Bi2AlO4F (C2/m)

This crystal was derived from Bi2InO4F (C2/m; itself a constructed crystal) by replacing In by Al.

Structure relaxed by r2SCAN in our DFT code. Also run on that structure: the hybrid HSE06 (VASP). Relaxed separately: PBEsol (our DFT code).

Computing times, on virtual CPUs of a shared AMD EPYC server
Method | k-points | One run
r2SCAN (our DFT code) | 8×8×4 | 66 s on 1 CPU
PBEsol (our DFT code) | 8×8×4 | 44 s on 1 CPU
TASK (VASP) | 8×8×4 | not given
B1WC (VASP) | 4×4×2 | not given
HSE06 (VASP) | 4×4×2 | not given
HSE06+BSE (VASP) | 8×8×4 | not given
One run is the wall time to compute the 8-atom cell from scratch, at fixed geometry with those k-points, plus any analysis of its bands, orbitals and charges, which differs between methods. The time of a method with +BSE in its name includes its semilocal bands and screening, but not the run whose gap it borrows.

The cell's proportions changed by 49% as it relaxed. Spin-orbit coupling is left out of the properties listed below, though the crystal holds Bi.

The crystal is monoclinic (C2/m). Its primitive cell in POSCAR format:
Bi2AlO4F
1.0
4.7835 -1.601 -0.6763
4.7835 1.601 -0.6763
-3.3464 0 8.1218
O F Al Bi
4 1 1 2
Direct
0.1681 0.1681 0.2285
0.8319 0.8319 0.7715
0.3894 0.3894 0.0399
0.6106 0.6106 0.9601
0.5 0.5 0.5
0 0 0
0.1729 0.1729 0.7623
0.8271 0.8271 0.2377

At 0 K, r2SCAN finds no imaginary vibration at the zone centre, though the machine-learned potential SevenNet-0 finds it unstable against strain.

Property | r2SCAN | HSE06 | PBEsol
Band gap (eV) | 3.34 | 4.07 | 2.86
Formation energy (eV/atom) | −1.983 | n/a | −1.901
Volume per atom (Å³) | 14.64 | n/a | 14.45
Mean static permittivity | 38.3 | n/a | 33.5
Bulk modulus (GPa) | n/a | n/a | 62
Harmonic-mean electron mass (m_e) | 0.673 | n/a | 0.714

In r2SCAN the gap is indirect; the valence edge is mainly O p. Local-orbital LDA in the program CP2K has no result, as it relaxes the crystal to another structure. r2SCAN+D3(BJ) in our DFT code has no result, as it relaxes the crystal to another structure. Excitons were added by the Bethe-Salpeter equation (HSE06+BSE, in VASP), on r2SCAN bands moved rigidly to the gap of HSE06. In tests, such excitons' binding energies lay 10 to 90% above those of published calculations. The ions are held still. In a polar crystal their screening weakens the real binding, at times severalfold if it is well under 1 eV. The equation's k-mesh and limited bands can put its refractive index 5% off, or 10% near the absorption edge. HSE06's gap is often 1 to 3 eV too narrow in a wide-gap crystal, and about 1 eV in a thin film, which puts the excitons too low by as much, and an index up to 15% too high. In HSE06+BSE, the lowest direct exciton's binding energy is 0.49 eV and the mean refractive index at 589 nm is 2.27. The binding energy counts from the smallest direct gap, and that exciton is dark or weak.